Relaxed point defects in InNbP2O8 (C2/m)

Each is one defect in a periodic cell, named by the atoms that it adds and removes. Nearby atoms may have rearranged, and its site needn't be the most stable one. Unless it was free, the lattice is the bulk crystal's, which may come from another functional.

One interstitial H atom (HIn4Nb4O32P8, charge +1), loosely relaxed in r2SCAN:
49
Lattice="-0.2879 5.2537 8.341 0.2879 5.2537 -8.341 -8.6087 5.2537 -0.0382" pbc="T T T"
O -3.681 9.291 -5.553
O -3.857 6.509 -5.51
O -8.282 9.062 -5.317
O -8.278 11.941 -5.326
O -6.054 8.039 -4.872
O -1.892 5.255 -4.71
Nb -4.216 7.952 -4.192
Nb -0.082 5.252 -3.968
O -2.375 7.984 -3.543
O -6.813 10.505 -3.417
O -4.617 6.504 -2.834
O -4.731 9.28 -2.817
O -0.502 3.844 -2.623
P -5.473 5.25 -2.602
O -0.496 6.668 -2.631
P -1.194 2.449 -2.55
P -1.191 8.061 -2.545
P -5.61 10.507 -2.428
O -1.622 2.129 -1.171
O -6.063 5.257 -1.226
O -1.614 8.368 -1.161
O -5.998 10.521 -1.006
In -3.768 8.304 -0.058
H -0.643 10.521 -0.141
In -3.776 12.715 -0.066
In -0.195 5.261 -0.044
In -7.62 5.256 0.147
O -2.771 5.243 0.893
O -7.044 7.133 1.118
O -2.813 10.499 1.132
O -7.05 13.888 1.12
P -3.131 5.256 2.326
O -8.119 9.076 2.447
O -8.109 11.933 2.443
P -7.504 7.651 2.456
P -3.287 10.51 2.541
P -7.503 13.362 2.458
O -3.961 6.488 2.769
O -4.161 9.271 2.843
O -1.847 5.259 3.224
O -6.345 7.721 3.47
Nb -8.628 10.508 3.84
Nb -4.505 7.811 4.145
O -6.835 10.503 4.619
O -2.66 7.782 4.788
O -0.483 3.834 5.196
O -0.478 6.684 5.189
O -5.006 6.465 5.505
O -4.912 9.242 5.519

One interstitial H atom (HIn4Nb4O32P8, charge -1), loosely relaxed in r2SCAN:
49
Lattice="-0.2879 5.2537 8.341 0.2879 5.2537 -8.341 -8.6087 5.2537 -0.0382" pbc="T T T"
O -8.027 9.176 -5.744
O -3.754 6.569 -5.638
O -8.297 12.05 -5.491
O -3.945 9.37 -5.439
O -1.82 5.207 -4.884
O -6.109 7.837 -4.866
Nb -4.268 7.841 -4.208
Nb -8.401 10.484 -4.187
O -6.72 10.55 -3.731
O -2.387 7.822 -3.618
O -0.243 3.702 -2.895
O -4.621 6.358 -2.922
O -0.457 6.532 -2.693
O -4.604 9.132 -2.709
P -1.271 2.622 -2.555
P -5.578 5.219 -2.498
P -1.268 7.82 -2.544
P -4.589 10.47 -1.931
H -3.361 10.47 -1.289
O -1.792 2.709 -1.165
O -1.78 8.024 -1.165
O -6.032 5.34 -1.093
O -5.687 10.618 -0.948
In -7.893 10.807 -0.147
In -3.87 3.016 -0.02
In -8.228 5.635 -0.017
In -3.766 7.998 0.117
O -2.862 5.05 1.024
O -7.127 7.669 1.01
O -2.916 10.275 1.034
O -7.06 12.88 1.03
P -3.263 5.229 2.443
P -7.566 7.86 2.419
P -7.544 13.121 2.414
P -3.238 10.49 2.472
O -3.982 6.575 2.692
O -8.239 9.239 2.66
O -4.26 9.372 2.92
O -8.502 11.984 2.875
O -2.081 5.174 3.44
O -6.39 7.806 3.439
Nb -0.247 5.228 4.138
Nb -4.561 7.87 4.125
O -2.679 7.96 4.718
O -7.025 10.521 4.815
O -0.613 3.732 5.371
O -4.746 6.389 5.414
O -0.84 6.511 5.556
O -5.105 9.143 5.596

One interstitial H atom (HIn4Nb4O32P8, atomic moments summing to 0.9 μB), loosely relaxed in r2SCAN:
49
Lattice="-0.2879 5.2537 8.341 0.2879 5.2537 -8.341 -8.6087 5.2537 -0.0382" pbc="T T T"
O -3.695 9.292 -5.556
O -3.861 6.508 -5.516
O -8.272 9.065 -5.303
O -8.266 11.938 -5.317
O -6.056 8.036 -4.868
O -1.896 5.256 -4.716
Nb -4.214 7.951 -4.192
Nb -0.084 5.255 -3.947
O -2.38 7.995 -3.54
O -6.812 10.505 -3.386
O -4.603 6.5 -2.83
O -4.727 9.278 -2.805
O -0.539 3.872 -2.613
P -5.479 5.249 -2.636
O -0.529 6.646 -2.62
P -1.188 2.45 -2.539
P -1.185 8.064 -2.535
P -5.602 10.506 -2.411
O -6.092 5.258 -1.267
O -1.673 2.193 -1.155
O -1.666 8.311 -1.148
O -5.963 10.521 -0.983
In -3.78 8.276 -0.072
H -0.678 10.512 -0.139
In -3.787 12.744 -0.078
In -0.216 5.251 0.047
In -7.635 5.257 0.119
O -2.769 5.239 0.903
O -6.999 7.059 1.131
O -2.818 10.498 1.128
O -7.001 13.968 1.142
P -3.125 5.255 2.342
O -8.088 9.048 2.326
O -8.079 11.964 2.322
P -7.496 7.641 2.436
P -7.496 13.374 2.441
P -3.288 10.51 2.539
O -3.969 6.488 2.762
O -4.165 9.271 2.839
O -1.871 5.257 3.248
O -6.344 7.722 3.467
Nb -8.608 10.51 3.807
Nb -4.502 7.81 4.144
O -6.783 10.505 4.552
O -2.668 7.774 4.794
O -0.474 3.813 5.268
O -0.471 6.707 5.261
O -5.001 6.462 5.512
O -4.904 9.241 5.523
